Relaxed structures: Fm-3m Ag(111) on F-43m LuNiSb(110)

15 cells of Ag(111) on 4 of LuNiSb(110), with [10-1] along [1-10]; the film is strained by +1.2% and −0.8% in the plane and +0.1% along its normal. The learned potential PET-MAD placed the film on the substrate, for up to three pairs of terminations. DFT then relaxed up to 6 Å on each side of the interface, with the rest of the substrate held and the rest of the film rigid, and the same atoms of each slab alone.

The interface (Ag75Lu44Ni44Sb44), relaxed in r2SCAN+rVV10:
207
Lattice="-8.7661 0 0 -4.3831 -12.3972 0 0 0 48" pbc="T T F"
Lu -8.766 -12.383 7.138
Lu -4.383 -12.383 7.138
Sb -8.767 -9.281 7.052
Sb -4.384 -9.281 7.052
Lu -8.766 -6.184 7.138
Lu -4.383 -6.184 7.138
Sb -8.767 -3.082 7.052
Sb -4.384 -3.082 7.052
Ni -10.957 -7.796 7.287
Ni -6.574 -7.796 7.287
Ni -6.574 -1.597 7.287
Ni -2.191 -1.597 7.287
Sb -10.958 -12.386 9.328
Sb -6.575 -12.386 9.328
Ni -8.767 -10.868 9.342
Ni -4.383 -10.868 9.342
Lu -10.958 -9.303 9.317
Lu -6.575 -9.303 9.317
Sb -6.575 -6.188 9.328
Sb -2.192 -6.188 9.328
Ni -8.767 -4.669 9.342
Ni -4.383 -4.669 9.342
Lu -6.575 -3.104 9.317
Lu -2.192 -3.104 9.317
Sb -8.767 -9.303 11.526
Sb -4.383 -9.303 11.526
Ni -10.958 -7.749 11.521
Ni -6.575 -7.749 11.521
Lu -8.766 -6.203 11.528
Lu -4.383 -6.203 11.528
Sb -8.767 -3.104 11.526
Sb -4.383 -3.104 11.526
Ni -6.575 -1.55 11.521
Ni -2.192 -1.55 11.521
Lu -8.766 -0.004 11.528
Lu -4.383 -0.004 11.528
Ni -8.766 -10.848 13.711
Ni -4.383 -10.848 13.711
Lu -10.958 -9.298 13.711
Lu -6.575 -9.298 13.711
Sb -6.575 -6.199 13.711
Sb -2.192 -6.199 13.711
Ni -8.766 -4.649 13.711
Ni -4.383 -4.649 13.711
Lu -6.575 -3.099 13.711
Lu -2.192 -3.099 13.711
Sb -6.575 0 13.711
Sb -2.192 0 13.711
Sb -8.766 -9.298 15.903
Sb -4.383 -9.298 15.903
Ni -10.958 -7.748 15.903
Ni -6.575 -7.748 15.903
Lu -8.766 -6.199 15.903
Lu -4.383 -6.199 15.903
Sb -8.766 -3.099 15.903
Sb -4.383 -3.099 15.903
Ni -6.575 -1.55 15.903
Ni -2.192 -1.55 15.903
Lu -4.383 0 15.903
Lu 0 0 15.903
Ni -8.766 -10.848 18.095
Ni -4.383 -10.848 18.095
Lu -10.958 -9.298 18.095
Lu -6.575 -9.298 18.095
Sb -6.575 -6.199 18.095
Sb -2.192 -6.199 18.095
Ni -8.766 -4.649 18.095
Ni -4.383 -4.649 18.095
Lu -6.575 -3.099 18.095
Lu -2.192 -3.099 18.095
Sb -6.575 0 18.095
Sb -2.192 0 18.095
Sb -8.766 -9.298 20.286
Sb -4.383 -9.298 20.286
Ni -10.958 -7.748 20.286
Ni -6.575 -7.748 20.286
Lu -8.766 -6.199 20.286
Lu -4.383 -6.199 20.286
Sb -8.766 -3.099 20.286
Sb -4.383 -3.099 20.286
Ni -6.575 -1.55 20.286
Ni -2.192 -1.55 20.286
Lu -4.383 0 20.286
Lu 0 0 20.286
Ni -8.766 -10.848 22.478
Ni -4.383 -10.848 22.478
Lu -10.958 -9.298 22.478
Lu -6.575 -9.298 22.478
Sb -6.575 -6.199 22.478
Sb -2.192 -6.199 22.478
Ni -8.766 -4.649 22.478
Ni -4.383 -4.649 22.478
Lu -6.575 -3.099 22.478
Lu -2.192 -3.099 22.478
Sb -6.575 0 22.478
Sb -2.192 0 22.478
Sb -8.775 -9.302 24.665
Sb -4.377 -9.301 24.665
Ni -10.958 -7.752 24.676
Ni -6.576 -7.747 24.654
Lu -8.768 -6.211 24.67
Lu -4.383 -6.21 24.668
Sb -8.764 -3.103 24.654
Sb -4.386 -3.102 24.655
Ni -6.575 -1.545 24.667
Ni -2.192 -1.545 24.654
Lu -8.759 -0.007 24.67
Lu -4.391 -0.007 24.672
Ni -8.765 -10.869 26.837
Ni -4.386 -10.87 26.83
Lu -6.579 -9.292 26.836
Ni -8.765 -4.676 26.838
Ni -4.386 -4.669 26.831
Lu -6.579 -3.086 26.848
Lu -2.188 -3.116 26.82
Sb -2.193 -0.002 26.846
Sb -10.96 -12.383 26.9
Lu -10.958 -9.289 26.893
Sb -6.578 -6.18 26.858
Sb -2.196 -6.204 26.88
Ni -6.572 -7.735 28.915
Sb -4.407 -3.031 28.937
Ni -2.182 -1.606 28.942
Sb -8.734 -9.268 29.026
Sb -4.423 -9.273 29.007
Sb -8.743 -3.045 28.955
Lu -8.719 -12.371 29.066
Lu -4.435 -12.363 29.056
Ni -10.979 -7.727 29.093
Lu -8.788 -6.191 29.072
Lu -4.376 -6.171 29.066
Ni -6.587 -1.522 29.08
Ag -6.744 -3.252 31.284
Ag -11.143 -10.719 31.38
Ag -2.337 -5.761 31.366
Ag -2.347 -0.691 31.44
Ag -8.226 -10.666 31.505
Ag -5.269 -10.661 31.472
Ag -9.689 -8.153 31.517
Ag -6.764 -8.13 31.503
Ag -3.806 -8.137 31.531
Ag -9.73 -3.254 31.517
Ag -3.816 -3.294 31.571
Ag -8.157 -0.804 31.647
Ag -5.349 -0.781 31.589
Ag -8.183 -5.655 31.735
Ag -5.363 -5.704 31.665
Ag -9.693 -9.888 33.848
Ag -6.752 -9.885 33.847
Ag -3.822 -9.888 33.846
Ag -8.219 -12.358 33.868
Ag -5.292 -12.351 33.879
Ag -11.137 -12.34 33.927
Ag -11.14 -7.41 33.879
Ag -8.228 -7.431 33.923
Ag -5.287 -7.433 33.913
Ag -9.725 -4.91 33.904
Ag -3.813 -4.932 33.888
Ag -8.214 -2.473 33.889
Ag -5.309 -2.455 33.877
Ag -2.38 -2.423 33.856
Ag -6.744 -4.883 33.96
Ag -12.608 -11.562 36.237
Ag -9.686 -11.562 36.237
Ag -6.764 -11.562 36.237
Ag -11.147 -9.083 36.237
Ag -8.225 -9.083 36.237
Ag -5.303 -9.083 36.237
Ag -9.686 -6.603 36.237
Ag -6.764 -6.603 36.237
Ag -3.842 -6.603 36.237
Ag -8.225 -4.124 36.237
Ag -5.303 -4.124 36.237
Ag -2.381 -4.124 36.237
Ag -6.764 -1.645 36.237
Ag -3.842 -1.645 36.237
Ag -0.92 -1.645 36.237
Ag -11.147 -10.747 38.585
Ag -8.225 -10.747 38.585
Ag -5.302 -10.747 38.585
Ag -9.685 -8.267 38.585
Ag -6.763 -8.267 38.585
Ag -3.841 -8.267 38.585
Ag -8.225 -5.788 38.585
Ag -5.302 -5.788 38.585
Ag -2.38 -5.788 38.585
Ag -9.685 -3.308 38.585
Ag -6.763 -3.308 38.585
Ag -3.841 -3.308 38.585
Ag -8.225 -0.829 38.585
Ag -5.302 -0.829 38.585
Ag -2.38 -0.829 38.585
Ag -9.686 -9.924 40.943
Ag -6.764 -9.924 40.943
Ag -3.842 -9.924 40.943
Ag -11.148 -7.444 40.943
Ag -8.225 -7.444 40.943
Ag -5.303 -7.444 40.943
Ag -9.686 -4.965 40.943
Ag -6.764 -4.965 40.943
Ag -3.842 -4.965 40.943
Ag -8.225 -2.485 40.943
Ag -5.303 -2.485 40.943
Ag -2.381 -2.485 40.943
Ag -6.764 -0.006 40.943
Ag -3.842 -0.006 40.943
Ag -0.92 -0.006 40.943

The strained slab of Fm-3m Ag(111) alone (Ag75), relaxed in r2SCAN+rVV10:
75
Lattice="-8.7661 0 0 -4.3831 -12.3972 0 0 0 23.04" pbc="T T F"
Ag -11.144 -10.679 6.817
Ag -8.223 -10.68 6.817
Ag -5.299 -10.68 6.817
Ag -9.683 -8.2 6.817
Ag -6.762 -8.203 6.82
Ag -3.839 -8.2 6.817
Ag -8.222 -5.72 6.822
Ag -5.302 -5.722 6.819
Ag -2.378 -5.721 6.818
Ag -9.685 -3.241 6.818
Ag -6.76 -3.242 6.816
Ag -3.837 -3.242 6.817
Ag -8.22 -0.763 6.819
Ag -5.3 -0.763 6.819
Ag -2.378 -0.761 6.819
Ag -11.143 -12.355 9.178
Ag -8.222 -12.356 9.176
Ag -5.299 -12.357 9.176
Ag -9.682 -9.877 9.175
Ag -6.761 -9.878 9.175
Ag -3.839 -9.877 9.175
Ag -11.144 -7.398 9.176
Ag -8.222 -7.397 9.176
Ag -5.3 -7.398 9.176
Ag -9.685 -4.917 9.176
Ag -6.76 -4.918 9.178
Ag -3.837 -4.918 9.175
Ag -8.221 -2.44 9.174
Ag -5.3 -2.439 9.174
Ag -2.378 -2.436 9.176
Ag -12.605 -11.561 11.518
Ag -9.683 -11.561 11.518
Ag -6.761 -11.561 11.518
Ag -11.144 -9.081 11.518
Ag -8.222 -9.081 11.518
Ag -5.3 -9.081 11.518
Ag -9.683 -6.602 11.518
Ag -6.761 -6.602 11.518
Ag -3.839 -6.602 11.518
Ag -8.222 -4.122 11.518
Ag -5.3 -4.122 11.518
Ag -2.378 -4.122 11.518
Ag -6.761 -1.643 11.518
Ag -3.839 -1.643 11.518
Ag -0.917 -1.643 11.518
Ag -11.144 -10.745 13.867
Ag -8.222 -10.745 13.867
Ag -5.3 -10.745 13.867
Ag -9.683 -8.265 13.867
Ag -6.761 -8.265 13.867
Ag -3.839 -8.265 13.867
Ag -8.222 -5.786 13.867
Ag -5.3 -5.786 13.867
Ag -2.378 -5.786 13.867
Ag -9.683 -3.307 13.867
Ag -6.761 -3.307 13.867
Ag -3.839 -3.307 13.867
Ag -8.222 -0.827 13.867
Ag -5.3 -0.827 13.867
Ag -2.378 -0.827 13.867
Ag -9.684 -9.922 16.224
Ag -6.762 -9.922 16.224
Ag -3.84 -9.922 16.224
Ag -11.145 -7.442 16.224
Ag -8.223 -7.442 16.224
Ag -5.301 -7.442 16.224
Ag -9.684 -4.963 16.224
Ag -6.762 -4.963 16.224
Ag -3.84 -4.963 16.224
Ag -8.223 -2.483 16.224
Ag -5.301 -2.483 16.224
Ag -2.379 -2.483 16.224
Ag -6.762 -0.004 16.224
Ag -3.84 -0.004 16.224
Ag -0.918 -0.004 16.224
